Relaxed structures from a DFT study of a Ga dangling bond (backed by three N) near the interface of Al2O3 on Al0.25Ga0.75N(0001)

They can include metastable forms and reference structures, such as a clean host or a free molecule. Learned potentials proposed many of the starting structures, and made any amorphous part.

A reaction's end (Al71Ga56H6N75O79), relaxed in r2SCAN:
287
Lattice="11.4785 0 0 -0.4415 11.47 0 -0.3357 -0.4538 23.5157" pbc="T T T"
N 3.489 0.888 0.017
N 5.579 3.177 0.04
N 2.527 3.998 0.122
N 10.95 4.795 0.112
N 7.844 5.495 0.065
N 0.797 10.094 0.062
N 0.354 1.681 0.199
N 8.722 2.398 0.154
N 4.713 6.29 0.192
N 6.921 8.596 0.186
N 6.535 0.164 0.319
N 1.735 7.08 0.274
N 10.041 7.843 0.328
N 3.947 9.333 0.25
N 9.11 10.923 0.33
Al 5.173 1.456 0.727
Ga 2.18 2.178 0.724
Ga 10.475 3.005 0.748
Ga 7.348 3.718 0.687
Ga 4.322 4.465 0.76
Ga 1.22 5.252 0.804
Ga 9.572 5.998 0.808
Ga 6.538 6.763 0.774
Al 3.488 7.572 0.836
Ga 0.356 8.351 0.848
Ga 2.563 10.623 0.756
Ga 10.953 11.337 0.807
Al 8.281 0.719 0.884
Ga 8.666 9.091 0.899
Al 5.663 9.835 0.859
N 5.171 1.379 2.674
N 2.153 2.157 2.7
N 10.516 2.957 2.706
N 7.398 3.712 2.688
N 4.316 4.477 2.722
N 6.523 6.782 2.733
N 3.399 7.545 2.726
N 5.661 9.879 2.748
N 2.551 10.656 2.719
N 8.24 0.671 2.765
N 1.24 5.29 2.758
N 9.613 5.999 2.763
N 0.396 8.293 2.79
N 8.726 9.077 2.817
N 10.949 11.359 2.752
Al 6.502 0.168 3.342
Al 3.441 0.917 3.334
Ga 5.638 3.181 3.317
Ga 2.55 3.962 3.343
Ga 4.752 6.267 3.35
Ga 3.866 9.348 3.341
Ga 0.367 1.686 3.353
Ga 8.736 2.464 3.355
Ga 10.953 4.733 3.38
Ga 7.833 5.486 3.356
Al 1.685 7.03 3.372
Ga 10.072 7.79 3.378
Ga 6.953 8.561 3.399
Ga 0.81 10.1 3.394
Ga 9.165 10.877 3.391
N 6.528 0.149 5.247
N 3.405 0.87 5.25
N 0.319 1.699 5.315
N 8.79 2.453 5.32
N 5.649 3.188 5.277
N 2.551 3.952 5.298
N 10.936 4.68 5.342
N 7.817 5.511 5.312
N 4.799 6.284 5.309
N 1.67 7.01 5.271
N 10.043 7.808 5.331
N 3.84 9.359 5.291
N 0.833 10.1 5.342
N 9.181 10.81 5.349
N 6.997 8.527 5.351
Ga 8.297 0.654 5.915
Ga 5.172 1.404 5.893
Ga 2.107 2.168 5.95
Al 10.514 2.934 5.947
Ga 7.413 3.704 5.923
Ga 4.327 4.476 5.901
Ga 9.611 5.996 5.92
Al 6.535 6.77 5.905
Ga 3.435 7.552 5.915
Ga 0.355 8.299 5.937
Al 8.741 9.05 5.92
Ga 5.634 9.825 5.899
Al 2.559 10.606 5.927
Ga -0.075 -0.107 5.954
Ga 1.232 5.23 5.952
N 5.158 1.399 7.837
N 4.286 4.446 7.844
N 6.544 6.755 7.79
N 8.767 9.05 7.819
N 5.588 9.807 7.844
N 2.581 10.573 7.829
N -0.035 -0.084 7.919
N 8.314 0.669 7.892
N 2.068 2.199 7.927
N 10.511 2.875 7.864
N 7.439 3.654 7.886
N 1.265 5.194 7.93
N 9.624 5.971 7.865
N 3.442 7.582 7.866
N 0.359 8.283 7.887
Ga 6.49 0.13 8.43
Al 8.767 2.428 8.438
Ga 4.767 6.256 8.421
Ga 6.973 8.557 8.431
Ga 3.402 0.89 8.538
Al 0.349 1.659 8.548
Ga 5.625 3.166 8.479
Al 2.586 3.937 8.496
Ga 10.926 4.692 8.509
Ga 7.847 5.48 8.477
Ga 1.694 7.021 8.514
Ga 10.075 7.746 8.507
Al 3.856 9.332 8.48
Ga 0.832 10.058 8.544
Ga 9.235 10.82 8.457
N 4.778 6.224 10.331
N 6.512 0.1 10.36
N 8.791 2.404 10.374
N 5.598 3.153 10.418
N 2.663 3.956 10.409
N 7.827 5.462 10.429
N 6.964 8.605 10.359
N 3.853 9.368 10.382
N 3.339 0.858 10.491
N 0.306 1.652 10.496
N 10.889 4.658 10.481
N 1.703 7.004 10.483
N 10.078 7.707 10.455
N 0.86 10.011 10.509
N 9.246 10.822 10.453
Ga 8.278 0.594 10.68
Ga 7.379 3.653 10.922
Ga 1.252 5.181 10.901
Al 5.616 9.817 10.948
Al 4.409 4.501 11.018
Ga 6.507 6.785 10.989
Ga 3.51 7.537 11.018
Ga 8.755 9.03 10.999
Ga 2.093 2.213 11.099
Al 10.485 2.901 11.056
Ga -0.023 -0.203 11.187
Ga 5.086 1.381 11.212
Ga 9.55 5.96 11.191
Ga 0.352 8.228 11.151
Al 2.56 10.574 11.154
H 5.226 0.266 12.361
O 4.876 4.862 12.722
O 1.162 5.039 12.734
O 5.455 9.673 12.685
H 7.198 11.007 12.682
O 7.337 3.289 12.752
O 6.631 7.226 12.755
O 3.848 7.364 12.822
O 9.077 8.926 12.82
H 8.229 -0.046 12.892
O 4.528 2.336 12.908
O 10.387 3.006 12.872
O 1.774 2.48 12.991
O 9.041 6.07 13.03
O 2.571 10.739 12.96
O -0.255 10.751 12.989
O 0.236 7.901 13.06
Al 5.683 3.482 13.618
Al 8.171 7.611 13.571
Al 8.773 2.903 13.748
Al 0.473 3.632 13.688
Al 5.313 8.167 13.7
Al 4.304 10.713 13.651
Al 0.836 6.41 13.807
Al 3.969 5.902 13.905
Al 10.587 9.217 13.946
Al 3.194 2.387 14.071
Al 1.606 -0.26 14.192
O 8.641 1.278 14.488
O -0.356 5.333 14.612
O 2.365 6.211 14.709
O 5.502 0.418 14.775
Al 9.341 5.7 14.841
O 6.982 8.524 14.756
O 4.288 9.322 14.805
O 4.022 3.897 14.855
O 0.393 0.829 15.03
O 3.005 0.89 15.044
O 5.091 6.744 14.969
O 9.621 7.596 15
O 6.595 2.972 15.109
O 9.002 3.945 15.088
O 0.739 9.708 15.134
O 9.452 10.21 15.087
Al 10.13 0.468 15.217
Al 6.993 1.114 15.396
O 0.904 3.378 15.408
O 7.531 5.863 15.541
Al 7.991 9.549 15.83
Al 6.509 7.242 16.033
Al 7.464 4.163 16.211
Al 4.457 0.8 16.293
Al -0.091 4.765 16.359
O 7.262 11.043 16.361
Al 0.541 1.938 16.522
Al 2.329 6.42 16.463
Al 4.036 9.075 16.49
Al 4.334 3.994 16.611
O 10.252 1.34 16.719
O 2.51 8.166 16.729
O 9.749 5.701 16.822
Al 0.988 9.177 16.781
O 0.714 6.189 16.922
Al 9.659 7.493 16.916
O 6.124 1.353 17.005
O 7.996 8.195 16.992
O 3.831 2.367 17.096
O 5.303 7.996 17.22
O 5.922 4.504 17.268
O 10.806 8.813 17.304
O 3.919 10.7 17.254
O 3.248 5.208 17.356
O -0.214 3.421 17.543
O 8.465 3.726 17.683
Al 7.142 0.307 17.895
Al 9.588 2.404 17.942
O 1.498 1.341 17.96
O 1.564 9.845 18.38
O 8.469 1.112 18.631
Al 9.075 5.267 18.566
Al 3.28 2.275 18.779
O 9.725 7.133 18.863
Al 5.052 7.616 18.938
Al 10.268 9.236 18.977
Al 1.509 -0.044 19.098
Al 5.884 4.584 19.097
O 5.881 10.721 19.054
O 2.1 3.61 19.206
O 8.669 10.039 19.219
Al 4.058 10.599 19.175
O -0.646 10.954 19.173
Al 0.271 3.37 19.327
Al 2.91 5.254 19.265
O 3.729 8.76 19.272
O 3.389 0.567 19.447
O 4.641 5.957 19.354
O 1.678 6.595 19.381
O 10.537 2.076 19.466
O 4.785 3.211 19.532
O 10.644 4.856 19.495
Al 1.935 8.4 19.533
Al 9.823 0.406 19.559
O 7.533 5.15 19.592
Al -0.184 6.594 19.692
Al 7.086 9.631 19.718
O 6.485 8.032 19.802
O 0.108 8.457 19.957
O 1.571 -0.316 21.018
O 6.708 1.998 21.218
O 0.538 3.522 21.214
O 3.025 5.049 21.183
O 3.972 10.558 21.18
O 9.283 0.538 21.29
O 3.404 2.214 21.438
Al 5.219 2.853 21.417
O 5.79 4.683 21.412
O 2.038 8.615 21.352
Al 3.175 0.393 21.549
O 8.929 3.772 21.473
Al 7.589 5.057 21.52
O 10.812 6.297 21.458
O 7.21 9.699 21.494
O 8.011 6.857 21.609
O 4.816 7.578 21.604
O 10.006 9.208 21.624
Al 0.463 9.538 21.627
Al 10.589 4.47 21.707
Al 6.615 8.007 21.75
Al 8.325 2.045 21.772
Al 2.23 3.557 21.754
Al 4.463 5.827 21.833
Al 3.666 8.946 21.895
Al 9.623 7.468 22.016
Al 8.73 10.404 22.024
H 0.015 1.203 22.692
H 6.23 -0.308 22.808
H 1.362 6.644 22.768

A reaction's end (Al71Ga56H6N75O79), relaxed in HSE06:
287
Lattice="11.4785 0 0 -0.4415 11.47 0 -0.3357 -0.4538 23.5157" pbc="T T T"
N 3.486 0.888 0.019
N 5.572 3.182 0.046
N 2.524 4.001 0.12
N 10.946 4.796 0.119
N 7.838 5.497 0.073
N 0.796 10.094 0.067
N 0.351 1.685 0.206
N 8.719 2.401 0.158
N 4.706 6.293 0.207
N 6.916 8.596 0.191
N 6.53 0.166 0.323
N 1.73 7.084 0.285
N 10.036 7.846 0.33
N 3.943 9.332 0.257
N 9.109 10.925 0.329
Al 5.168 1.461 0.73
Ga 2.177 2.182 0.726
Ga 7.343 3.721 0.69
Ga 10.471 3.008 0.755
Ga 4.314 4.467 0.768
Ga 1.217 5.256 0.806
Ga 9.566 6.002 0.81
Ga 6.533 6.766 0.782
Al 3.482 7.576 0.848
Ga 2.561 10.626 0.76
Ga 10.95 11.342 0.81
Al 8.278 0.721 0.884
Ga 0.35 8.355 0.855
Ga 8.662 9.096 0.9
Al 5.66 9.838 0.864
N 5.164 1.396 2.675
N 2.145 2.171 2.702
N 10.508 2.971 2.709
N 7.391 3.727 2.69
N 4.308 4.492 2.728
N 6.516 6.8 2.738
N 3.392 7.561 2.735
N 2.544 10.67 2.722
N 8.235 0.684 2.763
N 1.232 5.303 2.76
N 9.605 6.014 2.766
N 0.386 8.309 2.796
N 8.718 9.092 2.817
N 5.654 9.892 2.751
N 10.941 11.372 2.753
Al 6.495 0.185 3.339
Al 3.435 0.933 3.334
Ga 5.631 3.196 3.319
Ga 2.542 3.977 3.345
Ga 3.861 9.367 3.345
Ga 0.358 1.699 3.355
Ga 8.728 2.477 3.354
Ga 10.943 4.748 3.381
Ga 7.825 5.504 3.357
Ga 4.746 6.285 3.352
Al 1.676 7.045 3.374
Ga 10.062 7.807 3.382
Ga 6.947 8.579 3.405
Ga 0.802 10.118 3.398
Ga 9.156 10.891 3.394
N 6.516 0.18 5.241
N 3.398 0.899 5.251
N 0.306 1.722 5.315
N 8.778 2.477 5.315
N 5.64 3.216 5.278
N 2.539 3.976 5.298
N 10.922 4.706 5.342
N 7.807 5.544 5.312
N 4.791 6.315 5.31
N 1.661 7.034 5.272
N 10.03 7.838 5.334
N 3.835 9.386 5.295
N 0.82 10.128 5.344
N 9.168 10.84 5.347
N 6.986 8.562 5.356
Ga 8.281 0.681 5.924
Ga 5.169 1.432 5.894
Ga 2.091 2.193 5.943
Al 10.499 2.958 5.948
Ga 7.41 3.734 5.917
Ga 4.315 4.507 5.889
Ga 1.219 5.253 5.948
Ga 9.6 6.026 5.921
Al 6.527 6.805 5.908
Ga 3.425 7.582 5.912
Ga 0.344 8.325 5.931
Al 8.732 9.086 5.931
Ga 5.628 9.867 5.907
Al 2.549 10.633 5.918
Ga 11.384 -0.081 5.963
N 5.152 1.45 7.844
N 4.268 4.497 7.83
N 6.533 6.806 7.796
N 8.755 9.102 7.83
N 2.571 10.609 7.817
N -0.06 -0.052 7.924
N 8.28 0.706 7.886
N 2.053 2.228 7.922
N 10.494 2.905 7.862
N 7.435 3.701 7.871
N 1.249 5.226 7.925
N 9.617 6.013 7.863
N 3.432 7.622 7.866
N 0.349 8.312 7.879
N 5.584 9.872 7.853
Ga 5.624 3.236 8.437
Ga 4.758 6.299 8.411
Ga 6.962 8.618 8.433
Ga 6.488 0.191 8.483
Ga 3.392 0.923 8.505
Al 0.327 1.69 8.544
Al 8.744 2.45 8.462
Al 2.57 3.97 8.477
Ga 10.906 4.72 8.503
Ga 7.842 5.524 8.467
Ga 1.679 7.052 8.505
Ga 10.06 7.794 8.505
Al 3.857 9.377 8.463
Ga 0.816 10.09 8.519
Ga 9.191 10.889 8.506
N 4.773 6.279 10.332
N 6.434 0.202 10.434
N 8.768 2.47 10.35
N 5.601 3.272 10.374
N 2.65 3.981 10.387
N 7.816 5.539 10.416
N 6.945 8.698 10.367
N 3.859 9.411 10.362
N 3.36 0.894 10.475
N 0.298 1.679 10.5
N 10.876 4.699 10.474
N 1.698 7.026 10.479
N 10.069 7.763 10.453
N 0.872 10.032 10.475
N 9.21 10.894 10.465
Ga 7.398 3.723 10.921
Ga 1.234 5.2 10.891
Ga 8.243 0.69 11.034
Ga 5.113 1.517 11.024
Al 10.451 2.937 11.046
Al 4.38 4.564 10.983
Ga 6.508 6.867 10.955
Ga 3.499 7.596 10.969
Ga 8.752 9.106 11.001
Al 5.597 9.904 10.974
Ga 2.08 2.233 11.066
Ga 0.349 8.256 11.15
Al 2.564 10.602 11.11
Ga -0.03 -0.207 11.155
Ga 9.543 6.013 11.175
H 8.071 0.746 12.573
O 4.727 4.771 12.749
O 1.163 4.988 12.721
O 6.621 7.347 12.719
O 5.369 9.9 12.719
O 4.725 2.035 12.843
O 7.317 3.4 12.758
O 3.892 7.487 12.771
O 9.093 8.963 12.822
O 10.378 3.03 12.87
O -0.095 10.608 12.944
O 2.644 10.799 12.907
H 9.74 0.555 13.046
O 1.864 2.43 12.984
O 9.017 6.118 13.014
O 0.247 7.849 13.048
H 10.483 0.494 13.129
Al 5.67 3.399 13.629
Al 8.176 7.654 13.555
Al 0.5 3.571 13.667
Al 5.347 8.287 13.688
Al 8.729 2.892 13.763
Al 3.999 6.048 13.798
Al 0.847 6.361 13.791
Al 4.209 10.724 13.818
Al 3.31 2.164 13.985
Al 10.612 9.173 13.951
Al 1.173 11.131 14.2
O -0.358 5.349 14.603
O 8.641 1.334 14.665
O 2.421 6.172 14.652
O 6.987 8.564 14.747
O 5.528 0.418 14.815
O 4.131 3.536 14.845
Al 9.343 5.719 14.807
O 5.12 6.783 14.91
O 4.275 9.307 14.863
O 3.076 0.704 15.014
O 0.432 0.783 15.03
O 9.617 7.61 14.993
O 6.662 2.946 15.096
O 9.017 3.977 15.067
O 0.768 9.635 15.143
O 9.487 10.209 15.093
Al 10.145 0.47 15.23
Al 7.017 1.113 15.446
O 0.841 3.342 15.396
O 7.533 5.87 15.55
Al 8.023 9.555 15.83
Al 6.522 7.254 16.01
Al 7.496 4.157 16.193
Al -0.11 4.738 16.334
Al 4.494 0.754 16.356
Al 2.367 6.348 16.423
O 7.264 11.012 16.394
Al 0.555 1.913 16.54
Al 4.357 3.86 16.588
Al 4.039 9.029 16.55
O 2.529 8.097 16.735
O 10.315 1.291 16.759
O 9.758 5.699 16.826
Al 0.998 9.099 16.79
O 0.752 6.139 16.868
Al 9.649 7.478 16.917
O 6.139 1.331 17.043
O 7.998 8.192 16.977
O 3.817 2.27 17.142
O 5.93 4.424 17.243
O 5.317 7.95 17.225
O 3.274 5.113 17.296
O 10.812 8.777 17.313
O 3.946 10.657 17.296
O -0.201 3.409 17.552
O 8.494 3.708 17.671
Al 7.163 0.279 17.921
Al 9.616 2.385 17.941
O 1.506 1.314 17.985
O 1.567 9.799 18.374
O 8.491 1.099 18.632
Al 9.082 5.245 18.563
Al 3.273 2.24 18.822
O 9.723 7.117 18.87
Al 5.064 7.586 18.947
Al 10.277 9.211 18.985
Al 1.518 -0.085 19.1
Al 5.886 4.552 19.062
O 5.898 10.704 19.084
O 2.103 3.588 19.22
Al 2.922 5.22 19.246
O 8.68 10.019 19.227
Al 4.077 10.569 19.212
O -0.637 10.924 19.19
Al 0.272 3.362 19.334
O 4.644 5.925 19.311
O 3.739 8.731 19.271
O 1.679 6.563 19.363
O 3.393 0.527 19.47
O 10.549 2.062 19.476
O 4.784 3.198 19.539
O 10.642 4.844 19.5
Al 1.941 8.365 19.537
Al 9.839 0.393 19.564
O 7.527 5.121 19.581
Al -0.189 6.574 19.7
Al 7.102 9.607 19.73
O 6.486 8.017 19.814
O 0.114 8.428 19.966
O 1.58 -0.346 21.021
O 6.706 2.005 21.23
O 0.538 3.525 21.22
O 3.038 5.038 21.176
O 3.975 10.531 21.191
O 9.278 0.53 21.29
O 3.398 2.202 21.43
Al 5.217 2.857 21.425
O 5.785 4.682 21.426
O 2.042 8.588 21.354
O 8.926 3.767 21.482
Al 7.582 5.046 21.518
O 10.803 6.285 21.462
O 7.223 9.677 21.501
Al 3.176 0.375 21.55
O 8.007 6.844 21.612
O 4.814 7.559 21.605
O 10.013 9.197 21.628
Al 0.468 9.52 21.632
Al 10.584 4.463 21.716
Al 8.322 2.04 21.778
Al 2.231 3.554 21.75
Al 6.615 7.993 21.76
Al 4.459 5.813 21.853
Al 3.664 8.925 21.906
Al 9.618 7.459 22.019
Al 8.737 10.396 22.024
H 0.009 1.209 22.702
H 6.223 -0.308 22.815
H 1.363 6.654 22.782

A reaction's end (Al71Ga56H6N75O79), relaxed in HSE06:
287
Lattice="11.4785 0 0 -0.4415 11.47 0 -0.3357 -0.4538 23.5157" pbc="T T T"
N 3.489 0.888 0.02
N 5.574 3.182 0.049
N 2.527 4.002 0.123
N 10.947 4.798 0.119
N 7.839 5.498 0.074
N 0.799 10.095 0.068
N 0.354 1.686 0.207
N 8.721 2.401 0.159
N 4.707 6.293 0.21
N 6.917 8.597 0.191
N 6.532 0.167 0.324
N 1.732 7.085 0.286
N 10.037 7.847 0.329
N 3.943 9.332 0.257
N 9.112 10.925 0.332
Al 5.171 1.462 0.731
Ga 2.181 2.182 0.727
Ga 7.344 3.722 0.69
Ga 10.473 3.009 0.755
Ga 4.317 4.467 0.77
Ga 1.219 5.258 0.806
Ga 9.567 6.003 0.809
Ga 6.535 6.767 0.783
Ga 2.563 10.627 0.762
Ga 10.953 11.343 0.81
Al 8.28 0.721 0.885
Al 3.483 7.577 0.851
Ga 0.351 8.356 0.855
Ga 8.663 9.097 0.901
Al 5.661 9.839 0.865
N 5.166 1.398 2.677
N 2.149 2.174 2.703
N 10.51 2.975 2.709
N 7.392 3.731 2.692
N 4.31 4.495 2.73
N 6.516 6.805 2.739
N 3.393 7.566 2.738
N 2.546 10.674 2.725
N 8.236 0.687 2.764
N 1.235 5.308 2.759
N 9.606 6.019 2.765
N 0.387 8.313 2.797
N 8.719 9.096 2.818
N 5.654 9.896 2.751
N 10.943 11.376 2.754
Al 6.497 0.188 3.34
Al 3.438 0.936 3.339
Ga 5.632 3.198 3.32
Ga 2.544 3.981 3.345
Ga 3.863 9.372 3.35
Ga 0.361 1.703 3.354
Ga 8.73 2.481 3.354
Ga 10.945 4.753 3.379
Ga 7.826 5.509 3.356
Ga 4.747 6.288 3.353
Al 1.676 7.05 3.375
Ga 10.063 7.812 3.383
Ga 6.947 8.585 3.407
Ga 0.804 10.121 3.399
Ga 9.158 10.895 3.394
N 6.519 0.186 5.243
N 3.403 0.904 5.258
N 0.311 1.728 5.312
N 8.78 2.484 5.315
N 5.639 3.219 5.28
N 2.54 3.982 5.298
N 10.924 4.715 5.338
N 7.807 5.554 5.31
N 4.791 6.321 5.311
N 1.661 7.043 5.274
N 10.031 7.846 5.335
N 3.837 9.395 5.302
N 0.822 10.135 5.345
N 9.169 10.846 5.348
N 6.984 8.571 5.359
Ga 8.283 0.688 5.925
Ga 5.174 1.435 5.904
Ga 2.094 2.199 5.944
Al 10.504 2.966 5.94
Ga 7.409 3.743 5.91
Ga 4.316 4.513 5.889
Ga 1.22 5.261 5.947
Ga 9.601 6.033 5.918
Al 6.526 6.814 5.909
Ga 3.426 7.588 5.913
Ga 0.344 8.335 5.935
Al 8.731 9.094 5.932
Ga 5.629 9.878 5.917
Al 2.548 10.639 5.924
Ga 11.386 -0.074 5.962
N 10.505 2.918 7.848
N 4.269 4.503 7.831
N 6.53 6.819 7.798
N 8.75 9.11 7.83
N 2.564 10.616 7.826
N -0.06 -0.042 7.921
N 8.285 0.719 7.887
N 5.163 1.451 7.86
N 2.059 2.234 7.923
N 7.432 3.716 7.859
N 1.252 5.235 7.923
N 9.617 6.022 7.86
N 3.431 7.631 7.866
N 0.347 8.325 7.884
N 5.585 9.89 7.869
Al 8.751 2.474 8.438
Ga 5.627 3.245 8.437
Ga 4.756 6.307 8.412
Ga 6.959 8.629 8.441
Ga 6.506 0.203 8.514
Ga 3.396 0.929 8.511
Al 0.33 1.699 8.54
Al 2.571 3.978 8.477
Ga 10.908 4.73 8.5
Ga 7.839 5.535 8.463
Ga 1.678 7.062 8.503
Ga 10.056 7.803 8.502
Al 3.853 9.386 8.465
Ga 0.806 10.103 8.534
Ga 9.193 10.896 8.502
N 8.785 2.519 10.307
N 4.765 6.286 10.332
N 5.605 3.278 10.374
N 2.651 3.987 10.388
N 7.808 5.554 10.411
N 10.059 7.772 10.448
N 6.933 8.712 10.377
N 3.848 9.421 10.36
N 6.482 0.22 10.496
N 3.371 0.898 10.483
N 0.303 1.691 10.492
N 10.88 4.717 10.471
N 1.691 7.039 10.476
N 0.844 10.053 10.5
N 9.209 10.897 10.456
Ga 7.405 3.735 10.914
Ga 1.237 5.211 10.889
Ga 8.309 0.744 11.028
Ga 5.126 1.524 11.033
Al 10.462 2.952 11.033
Al 4.383 4.568 10.982
Ga 6.498 6.877 10.956
Ga 3.491 7.603 10.972
Ga 8.744 9.115 11.002
Al 5.583 9.914 10.991
Ga 2.085 2.238 11.066
Ga 0.337 8.263 11.143
Al 2.548 10.606 11.108
Ga -0.061 -0.174 11.187
Ga 9.537 6.022 11.167
H 8.508 0.997 12.54
O 7.335 3.382 12.747
O 4.733 4.753 12.748
O 1.168 4.997 12.719
O 6.586 7.356 12.721
O 5.253 9.885 12.722
O 3.856 7.457 12.777
O 9.078 8.936 12.82
O 4.745 2.017 12.852
O 10.421 2.997 12.857
O 2.56 10.78 12.903
O 1.883 2.431 12.991
O 8.998 6.11 13.001
O 0.238 7.873 13.045
O -0.257 10.725 12.993
Al 5.697 3.383 13.625
Al 8.147 7.636 13.557
H 6.974 10.608 13.553
H 7.672 10.852 13.602
Al 8.77 2.833 13.727
Al 0.517 3.571 13.666
Al 5.291 8.275 13.7
Al 3.981 6.015 13.802
Al 0.839 6.373 13.786
Al 10.573 9.178 13.949
Al 4.118 10.736 13.858
Al 3.33 2.157 13.984
Al 1.129 11.14 14.184
O -0.362 5.354 14.595
O 8.725 1.301 14.67
O 2.404 6.16 14.661
O 5.558 0.38 14.823
O 4.148 3.53 14.845
Al 9.332 5.698 14.787
O 6.956 8.534 14.762
O 5.094 6.763 14.914
O 4.227 9.296 14.878
O 3.128 0.66 14.976
O 9.023 3.95 15.031
O 9.596 7.595 14.987
O 0.458 0.791 15.081
O 6.69 2.897 15.081
O 0.748 9.636 15.123
O 9.489 10.185 15.125
Al 10.187 0.436 15.29
Al 7.062 1.069 15.436
O 0.841 3.347 15.401
O 7.521 5.841 15.526
Al 8.005 9.53 15.832
Al 6.506 7.221 16.008
Al 7.51 4.125 16.171
Al -0.121 4.736 16.328
Al 4.537 0.743 16.36
Al 2.355 6.337 16.43
O 7.287 11 16.418
Al 0.562 1.929 16.568
Al 4.359 3.852 16.588
Al 4.027 9.019 16.569
O 2.511 8.089 16.742
O 10.338 1.262 16.813
O 9.746 5.683 16.813
Al 0.988 9.101 16.774
O 0.74 6.129 16.881
Al 9.643 7.465 16.909
O 6.167 1.325 17.037
O 7.987 8.165 16.979
O 3.826 2.253 17.13
O 5.937 4.408 17.228
O 5.308 7.932 17.225
O 3.273 5.103 17.294
O 10.807 8.769 17.303
O 3.959 10.653 17.306
O -0.201 3.408 17.556
O 8.498 3.695 17.66
Al 7.176 0.278 17.935
O 1.525 1.33 18.009
Al 9.619 2.38 17.959
O 1.563 9.802 18.362
Al 9.08 5.238 18.555
O 8.493 1.103 18.657
Al 3.259 2.227 18.808
O 9.724 7.103 18.858
Al 5.065 7.579 18.949
Al 5.888 4.54 19.048
Al 10.283 9.212 18.974
Al 1.526 -0.089 19.107
O 5.907 10.702 19.093
O 2.105 3.588 19.221
Al 2.928 5.215 19.248
O 8.687 10.015 19.223
Al 4.088 10.566 19.22
O -0.63 10.924 19.189
Al 0.277 3.364 19.342
O 4.649 5.916 19.305
O 3.739 8.729 19.265
O 1.684 6.559 19.362
O 3.401 0.521 19.476
O 10.558 2.063 19.491
O 4.783 3.192 19.53
O 10.64 4.838 19.5
Al 1.941 8.363 19.527
Al 9.849 0.392 19.572
O 7.527 5.111 19.575
Al -0.188 6.569 19.691
Al 7.111 9.6 19.73
O 6.487 8.013 19.815
O 0.114 8.423 19.955
O 1.584 -0.349 21.023
O 6.706 2.002 21.23
O 0.543 3.53 21.224
O 3.043 5.036 21.178
O 3.98 10.526 21.195
O 9.284 0.526 21.296
O 2.042 8.586 21.347
O 3.402 2.2 21.433
Al 5.217 2.856 21.418
O 5.786 4.678 21.428
O 8.927 3.765 21.482
Al 7.582 5.042 21.515
O 10.805 6.285 21.457
O 7.233 9.67 21.5
Al 3.181 0.373 21.551
O 8.009 6.84 21.61
O 4.815 7.556 21.603
O 10.02 9.195 21.629
Al 0.471 9.517 21.632
Al 10.585 4.464 21.715
Al 8.323 2.037 21.778
Al 2.236 3.554 21.753
Al 6.617 7.99 21.761
Al 4.463 5.81 21.858
Al 3.663 8.919 21.906
Al 9.621 7.457 22.017
Al 8.743 10.393 22.028
H 0.012 1.211 22.703
H 6.225 -0.307 22.816
H 1.366 6.656 22.782
